Relaxed surfaces of CsNaAs2Ca6Ge2 (P2/m)

Miller indices refer to the conventional cell with roughly a = 8.7 Å, b = 5.0 Å, c = 18.4 Å, beta = 96.2°. A slab's termination, or an adsorbate's site, needn't be the most stable one. Unless it was free, the lattice is the bulk crystal's, which may come from another functional.

A (001) slab (4 As, 12 Ca, 2 Cs, 4 Ge and 2 Na atoms), relaxed in r2SCAN:
24
Lattice="5.0373 0 0 0 8.6958 0 0 0 33.0847" pbc="T T F"
Cs 0 3.931 8.308
Na 2.519 8.243 9.559
As 0 0.964 10.455
As 2.519 5.393 10.482
Ca 2.519 2.514 11.278
Ca 0 6.739 11.313
Ca 0 0.989 13.42
Ca 2.519 5.369 13.463
Ge 2.519 2.452 14.437
Ge 0 6.802 14.474
Ca 0 3.896 15.506
Ca 2.519 8.255 15.522
Ca 2.519 2.449 17.563
Ca 0 6.807 17.579
Ge 0 3.901 18.611
Ge 2.519 8.252 18.648
Ca 2.519 5.334 19.622
Ca 0 1.019 19.665
Ca 0 3.964 21.772
Ca 2.519 8.19 21.807
As 0 1.044 22.63
As 2.519 5.31 22.603
Na 2.519 2.46 23.525
Cs 0 6.772 24.777

A (110) slab (12 As, 36 Ca, 6 Cs, 12 Ge and 6 Na atoms), relaxed in r2SCAN with the first 36 atoms held:
72
Lattice="10.0495 0 0 -1.7372 18.3793 0 0 0 31.5639" pbc="T T F"
Na 1.674 16.057 12.542
Cs 6.576 17.612 12.556
As 9.131 3.088 13.243
As 4.199 3.168 13.301
Ca 4.171 6.138 13.447
Ca 9.166 6.054 13.425
Ca 4.141 12.242 13.765
Ca -0.854 12.325 13.786
As 4.113 15.212 13.911
As -0.819 15.291 13.969
Cs 1.736 0.767 14.655
Na 6.639 2.322 14.669
Ca 1.628 8.073 14.993
Ca 6.673 8.093 15.006
Ge 1.636 11.163 15.167
Ge 6.67 11.226 15.176
Ca 6.584 14.4 15.3
Ca 1.733 14.298 15.395
Ca 4.054 3.843 16.168
Ca 9.253 3.741 16.264
Ge 9.167 6.915 16.388
Ge 4.151 6.977 16.397
Ca -0.885 10.047 16.558
Ca 4.16 10.067 16.571
Na -0.851 15.818 16.894
Cs 4.051 17.373 16.909
As 6.607 2.85 17.595
As 1.674 2.929 17.653
Ca 6.641 5.816 17.778
Ca 1.646 5.899 17.799
Ca 1.616 12.003 18.117
Ca 6.671 12.086 18.139
As 1.588 14.973 18.263
As 6.705 15.052 18.321
Cs 9.261 0.529 19.008
Na 4.114 2.084 19.022
Cs -0.808 16.504 7.542
Na 4.105 15.858 8.253
Ca 6.656 12.295 9.394
Ca 1.654 12.362 9.51
As 6.624 15.174 9.477
As 1.682 15.211 9.7
Ca 4.157 8.258 10.625
Ca 9.177 8.275 10.636
Ge -0.877 11.32 10.827
Ge 4.162 11.265 10.822
Ca -0.972 14.512 10.977
Ca 4.263 14.412 11.074
Ca 6.64 4.139 11.927
Ge 1.635 7.115 12.011
Ge 6.674 7.16 11.997
Ca 1.66 4.044 12.186
Ca 1.633 10.208 12.24
Ca 6.678 10.249 12.24
Ca 4.155 7.933 19.324
Ca 9.159 7.892 19.324
Ca 4.128 14.097 19.378
Ge -0.887 10.98 19.567
Ge 4.152 11.026 19.553
Ca -0.852 14.001 19.637
Ca 1.524 3.729 20.49
Ca 6.759 3.628 20.587
Ge 6.664 6.821 20.737
Ge 1.625 6.876 20.742
Ca 1.63 9.883 20.938
Ca 6.659 9.866 20.928
As 4.105 2.93 21.864
As 9.212 2.967 22.087
Ca 4.134 5.779 22.054
Ca 9.181 5.846 22.17
Na 1.682 2.283 23.311
Cs 6.596 1.637 24.022

A (10-1) slab (8 As, 24 Ca, 4 Cs, 8 Ge and 4 Na atoms), relaxed in r2SCAN:
48
Lattice="5.0373 0 0 0 19.5325 0 0 0 31.075" pbc="T T F"
Ca 0 8.364 8.355
Cs 0 17.642 8.391
Ca 2.519 3.981 8.462
Ca 2.519 12.644 8.458
Ge 2.519 6.878 9.346
As 0 2.666 9.365
Ge 0 11.201 9.423
As 2.519 15.331 9.533
Na 2.519 1.244 10.42
Ca 0 5.481 10.434
Ca 2.519 9.772 10.471
Ca 0 14.168 10.491
Ca 0 2.421 12.418
Na 2.519 15.125 12.446
Ca 2.519 6.888 12.489
Ca 0 11.244 12.56
As 2.519 1.191 13.336
Ge 0 5.396 13.46
Ge 2.519 9.788 13.577
As 0 14.015 13.592
Cs 0 18.02 13.802
Ca 2.519 3.939 14.432
Ca 0 8.284 14.546
Ca 2.519 12.727 14.802
Ca 2.519 0.851 16.273
Ca 0 5.293 16.529
Ca 2.519 9.638 16.643
Cs 0 15.09 17.273
Ge 2.519 3.789 17.498
As 0 19.095 17.483
Ge 0 8.181 17.615
As 2.519 12.387 17.739
Ca 0 2.333 18.515
Ca 2.519 6.689 18.586
Na 2.519 17.985 18.629
Ca 0 11.156 18.658
Ca 2.519 3.805 20.604
Ca 0 8.096 20.641
Ca 0 18.942 20.584
Na 2.519 12.333 20.655
As 2.519 17.779 21.542
Ge 0 2.377 21.652
Ge 2.519 6.699 21.729
As 0 10.911 21.71
Ca 2.519 0.933 22.617
Ca 2.519 9.597 22.613
Ca 0 5.213 22.72
Cs 0 15.468 22.684

A (121) slab (20 As, 60 Ca, 10 Cs, 20 Ge and 10 Na atoms), relaxed in r2SCAN with the first 44 atoms held:
120
Lattice="18.1065 0 0 7.8255 18.5918 0 0 0 28.705" pbc="T T F"
As 3.961 3.342 12.216
Ge 19.229 7.334 12.401
Ge 16.457 11.646 12.515
As 13.619 15.637 12.7
Ca 19.325 4.194 12.883
Cs 11.681 1.111 12.969
Ca 8.773 6.39 12.966
Ca 16.46 8.549 13.017
Ca 6.019 10.644 13.084
Ca 13.65 12.701 13.167
Ca 21.432 14.875 13.188
Na 10.911 16.522 13.351
As 8.735 3.459 13.453
Ge 6.009 7.589 13.582
Ge 21.324 11.778 13.722
As 18.598 15.908 13.852
Na 16.422 2.845 13.953
Ca 5.901 4.492 14.117
Ca 13.683 6.666 14.137
Ca 21.315 8.723 14.22
Ca 10.873 10.818 14.288
Ca 18.56 12.976 14.338
Cs 15.652 18.256 14.335
Ca 8.009 15.173 14.422
As 13.715 3.729 14.604
Ge 10.876 7.721 14.789
Ge 8.104 12.033 14.903
As 23.373 16.025 15.088
Ca 10.972 4.582 15.271
Cs 3.329 1.498 15.357
Ca 18.527 6.778 15.354
Ca 8.108 8.936 15.405
Ca 15.773 11.031 15.472
Ca 23.404 13.088 15.555
Ca 13.079 15.262 15.576
Na 20.665 16.91 15.739
As 18.489 3.847 15.841
Ge 15.763 7.976 15.97
Ge 12.972 12.165 16.11
As 10.246 16.295 16.24
Na 8.07 3.232 16.341
Ca 15.655 4.879 16.505
Ca 5.331 7.054 16.525
Ca 12.962 9.111 16.608
Cs 10.356 1.146 7.558
Ca 7.499 5.748 8.244
Ca 4.765 9.942 8.289
Ca 20.104 14.088 8.534
As 7.391 2.881 8.841
Ge 4.739 6.932 8.868
Ge 20.073 11.04 8.99
Na 15.063 2.526 9.089
As 17.466 15.123 9.244
Ca 12.297 5.987 9.324
Cs 14.77 17.516 9.268
Ca 4.78 3.978 9.389
Ca 20.163 8.104 9.372
Ca 9.538 10.069 9.492
Ca 17.427 12.3 9.615
As 12.342 3.126 9.73
Ca 6.705 14.325 9.947
Ge 9.55 7.047 10.007
Ge 6.809 11.271 10.134
As 22.103 15.21 10.314
Cs 1.71 0.761 10.501
Ca 9.613 3.875 10.553
Ca 17.023 5.964 10.738
Ca 6.766 8.214 10.666
Ca 14.28 10.172 10.764
Ca 22.068 12.279 10.805
Ca 11.595 14.372 10.926
Na 19.399 16.304 10.951
As 17.049 3.118 11.163
Ge 14.35 7.217 11.211
Ge 11.595 11.385 11.328
As 8.922 15.493 11.497
Na 6.698 2.409 11.608
Ca 14.171 4.105 11.768
Ca 3.951 6.324 11.757
Ca 11.53 8.322 11.87
Ca 19.271 10.427 11.891
Cs 23.908 17.923 11.925
Ca 8.834 12.515 12.014
Ca 16.444 14.824 12.02
Ca 20.67 11.19 16.63
Ca 10.209 13.283 16.693
Ca 17.81 15.561 16.761
Cs 17.45 0.069 16.986
As 5.378 4.148 17.033
Ge 20.613 8.089 17.162
Ca 2.682 5.041 17.274
Ge 17.867 12.371 17.257
As 15.068 16.33 17.45
Ca 10.089 7.222 17.656
Ca 17.953 9.389 17.69
Ca 7.35 11.368 17.827
Cs 13.016 1.844 17.854
Ca 15.174 13.504 17.893
Ca 22.801 15.525 17.955
As 10.019 4.264 18.182
Na 12.449 17 18.216
Ge 7.309 8.325 18.384
Ge 22.649 12.429 18.512
As 19.998 16.529 18.569
Ca 7.359 5.341 18.833
Ca 8.953 15.544 18.913
Na 17.515 3.916 18.993
Ca 14.838 7.441 18.992
Ca 4.561 9.451 19.024
Ca 19.928 13.656 19.048
Ca 12.009 11.426 19.078
As 14.866 4.625 19.283
Cs 9.235 0.008 19.471
Ge 12.095 8.49 19.467
Ge 9.363 12.638 19.583
Ca 12.175 5.432 19.761
As 24.642 16.451 19.955
Ca 9.338 9.619 20.198
Ca 6.557 13.611 20.452
Na 21.986 17.146 20.651

A (31-1) slab (20 As, 60 Ca, 10 Cs, 20 Ge and 10 Na atoms), relaxed in r2SCAN:
120
Lattice="17.4351 0 0 -5.3673 18.368 0 0 0 29.5374" pbc="T T F"
Na 2.144 15.576 8.251
Cs 5.571 1.273 8.457
Ca 13.948 8.269 8.546
Ca -0.649 12.304 8.486
Ca 11.093 10.308 8.581
Ge 13.928 11.332 8.598
Ca -3.453 14.348 8.607
As -0.7 15.216 8.585
Ca 11.156 4.26 8.71
Ca 8.302 6.255 8.663
Ge 11.128 7.299 8.688
As 8.458 3.389 8.824
Cs 6.429 17.612 10.224
As 3.7 15.261 10.665
Ca 3.622 12.406 10.778
Ca 0.789 8.36 10.896
Ge 0.845 11.343 10.915
Cs 1.142 1.071 10.972
Ge -1.993 7.225 11.044
Ca -2.077 10.324 11.027
Ca 6.919 10.259 10.964
Ca 0.832 14.519 11.02
As 12.508 15.377 11.015
Na -2.01 16.243 10.976
Ca 4.105 6.086 11.079
Ge 6.843 7.248 11.145
Ge 9.655 11.397 11.092
Ca 12.555 12.347 11.088
Ca 9.737 14.391 11.058
Na 9.732 2.503 11.235
As 12.54 3.268 11.166
Ca 6.906 4.063 11.168
Ca 12.502 6.286 11.159
Ca 9.722 8.274 11.163
As 4.077 3.217 11.279
Ca 15.252 4.202 11.396
Cs 2.21 17.735 13.029
Ca 5.164 14.675 13.117
Ge 2.453 7.283 13.348
Ge 5.268 11.466 13.265
As 8.19 15.463 13.316
Ca 2.362 10.394 13.357
Ca -0.607 12.419 13.412
As -0.661 15.385 13.393
As -0.429 3.302 13.547
Ca 2.421 4.104 13.504
Ca -0.434 6.32 13.498
Ca 5.327 8.384 13.488
Ca 8.128 12.483 13.535
Na 11.119 16.337 13.461
Ca 14.004 8.342 13.551
Ca 11.065 10.372 13.626
Ge 13.942 11.429 13.578
Ca -3.451 14.564 13.578
Ca 8.222 6.23 13.729
Ge 11.1 7.287 13.698
Cs 14.03 0.99 13.773
Na 5.389 2.583 13.774
As 8.261 3.262 13.803
Ca 11.172 4.103 13.78
As 3.778 15.528 15.734
Ge 0.939 11.504 15.84
Ca 3.817 12.561 15.808
Ca 0.866 14.687 15.757
Na 6.649 16.208 15.764
Cs -1.991 17.801 15.764
Ca 0.974 8.418 15.911
Ca 15.49 4.226 15.959
Ca 3.911 6.308 16.003
Ge -1.903 7.362 15.96
Ca -1.965 10.449 15.986
Ca 6.712 10.406 16.049
Ca 12.472 12.47 16.039
Ca 9.618 14.687 16.034
As 12.468 15.488 15.99
Na 0.92 2.453 16.077
As 12.7 3.406 16.144
Ca 12.645 6.372 16.126
As 3.849 3.327 16.221
Ca 9.677 8.397 16.181
Ge 9.586 11.508 16.189
Ge 6.77 7.324 16.272
Ca 6.875 4.116 16.42
Cs 9.829 1.055 16.508
Ca -3.213 14.588 18.142
As 7.962 15.573 18.258
Na 2.307 16.287 18.303
Ca -0.517 6.443 18.449
Ge 2.383 7.393 18.446
Ca 2.317 10.517 18.375
Ge 5.196 11.542 18.392
Ca -0.464 12.504 18.378
Ca 5.133 14.727 18.369
As -0.501 15.522 18.372
As -0.469 3.414 18.522
Ca 11.207 4.271 18.517
Ca 2.302 4.399 18.48
Ca 14.116 8.467 18.51
Ge 14.032 11.566 18.493
Ca 7.933 12.705 18.458
Na 14.049 2.548 18.562
Ge 11.194 7.448 18.622
Ca 5.12 8.531 18.573
Ca 11.25 10.431 18.641
Cs 10.897 17.719 18.565
Ca 8.417 6.384 18.759
As 8.339 3.53 18.873
Cs 5.609 1.179 19.313
As 3.581 15.402 20.713
Ge 0.91 11.491 20.85
Ca 0.883 14.531 20.827
Ca 15.491 4.442 20.93
Ge -1.889 7.459 20.939
Ca 3.737 12.536 20.874
As 12.739 3.575 20.953
Ca 0.946 8.483 20.956
Ca -1.91 10.521 20.991
Ca 12.688 6.487 21.051
Cs 6.468 17.518 21.08
Na 9.895 3.214 21.286

A (210) slab (16 As, 48 Ca, 8 Cs, 16 Ge and 8 Na atoms), relaxed in r2SCAN:
96
Lattice="13.3084 0 0 -1.3118 18.4146 0 0 0 29.427" pbc="T T F"
Na 9.711 15.943 8.099
Ca 6.988 12.759 8.511
Ca 4.25 8.656 8.621
Ca 1.469 4.585 8.848
As 6.942 15.661 8.904
Ge 4.186 11.738 9.005
Ge 1.45 7.638 9.123
Cs 9.405 1.252 9.283
As 12.094 3.691 9.323
Ca 1.495 10.599 9.319
Ca 4.254 14.702 9.325
Ca 12.029 6.533 9.444
Cs 0.949 17.996 9.645
Ca 11.54 12.723 10.056
As 11.586 15.586 10.249
Ca 8.739 8.658 10.251
Ge 8.819 11.622 10.572
Ge 6.038 7.447 10.747
Ca 5.928 4.395 10.758
As 3.198 3.447 10.948
Ca 8.834 14.761 10.991
Ca 5.932 10.56 11.07
Ca 3.151 6.456 11.248
Na 0.401 2.682 11.423
Na 6.007 16.432 11.581
Ca 3.109 12.573 11.795
Ca 10.81 4.219 11.882
Ca 0.337 8.453 11.865
As 3.129 15.563 11.997
Ge 0.257 11.555 12.078
Ge 10.792 7.365 12.199
Ca 0.167 14.733 12.315
As 8.024 3.318 12.466
Ca 10.751 10.434 12.584
Ca 8.012 6.308 12.768
Cs 5.147 0.941 12.914
Cs 10.623 17.728 13.145
Ca 7.839 12.397 13.367
Ca 5.068 8.273 13.544
As 7.783 15.362 13.661
Ca 2.278 3.992 13.801
Ge 4.984 11.365 13.883
Ge 2.186 7.184 14.037
As 12.658 3.15 14.174
Ca 5.057 14.487 14.218
Ca 2.166 10.237 14.295
Ca 12.659 6.086 14.426
Na 9.855 2.444 14.62
Na 2.141 15.97 14.807
Ca -0.663 12.328 15.001
Ca 9.83 8.178 15.132
Ca 6.939 3.928 15.209
As -0.662 15.265 15.253
Ge 9.811 11.231 15.39
Ge 7.013 7.05 15.544
Ca 9.718 14.422 15.626
As 4.214 3.053 15.766
Ca 6.929 10.142 15.883
Ca 4.157 6.018 16.061
Cs 1.373 0.687 16.282
Cs 6.85 17.473 16.513
Ca 3.985 12.106 16.659
Ca 1.245 7.98 16.843
As 3.972 15.096 16.961
Ca 11.829 3.681 17.112
Ge 1.205 11.05 17.228
Ge 11.739 6.859 17.349
As 8.868 2.852 17.43
Ca 1.186 14.196 17.545
Ca 8.888 5.842 17.632
Ca 11.659 9.962 17.562
Na 5.989 1.983 17.846
Na 11.596 15.733 18.004
Ca 8.845 11.959 18.179
Ca 3.162 3.654 18.436
Ca 6.064 7.854 18.357
As 8.798 14.968 18.48
Ge 5.958 10.968 18.68
Ca 6.068 14.02 18.669
Ge 3.178 6.793 18.855
As 0.41 2.829 19.178
Ca 3.258 9.757 19.176
Ca 0.456 5.692 19.371
Cs 11.048 0.419 19.782
Ca -0.032 11.882 19.983
Ca 7.743 3.712 20.102
Ca 10.502 7.815 20.108
As -0.097 14.724 20.104
Cs 2.592 17.162 20.144
Ge 10.546 10.776 20.304
Ge 7.811 6.677 20.422
As 5.054 2.753 20.523
Ca 10.528 13.829 20.579
Ca 7.746 9.759 20.806
Ca 5.008 5.655 20.916
Na 2.285 2.472 21.328

A (10-2) slab (8 As, 24 Ca, 4 Cs, 8 Ge and 4 Na atoms), relaxed in r2SCAN with the first 24 atoms held:
48
Lattice="5.0373 0 0 0 23.9469 0 0 0 32.2118" pbc="T T F"
Ca 2.519 4.682 13.223
As 2.519 13.769 13.354
Ge 0 2.952 13.671
Ca 0 12.303 13.809
Cs 0 16.44 13.783
Ca 2.519 1.263 14.13
Ca 0 8.805 14.778
Ca 2.519 21.681 14.854
Ge 2.519 7.084 15.241
As 0 20.027 15.555
Ca 0 5.33 15.652
Na 2.519 12.547 16.008
Na 2.519 18.587 16.204
Ca 0 1.858 16.56
As 0 11.108 16.657
Ge 2.519 0.104 16.971
Ca 2.519 9.454 17.358
Ca 0 22.33 17.434
Ca 2.519 5.925 18.082
Cs 0 14.694 18.429
Ca 0 18.832 18.403
Ge 0 4.236 18.54
As 2.519 17.366 18.858
Ca 2.519 2.506 18.989
Ca 2.519 3.404 8.507
As 0 1.907 8.959
Na 2.519 0.144 9.315
Ca 0 7.569 9.864
Ge 2.519 5.839 10.313
Ca 0 4.165 10.857
Ca 2.519 11.578 11.433
Ca 0 0.606 11.657
Ge 0 9.871 11.837
Cs 0 20.482 11.763
As 2.519 22.999 12.142
Ca 2.519 8.155 12.326
Ca 2.519 22.98 19.886
As 2.519 8.136 20.07
Cs 0 10.653 20.449
Ge 0 21.263 20.374
Ca 0 6.582 20.555
Ca 2.519 19.556 20.779
Ca 0 3.023 21.355
Ge 2.519 1.349 21.899
Ca 0 23.566 22.348
Na 2.519 7.044 22.896
As 0 5.28 23.253
Ca 2.519 3.784 23.705
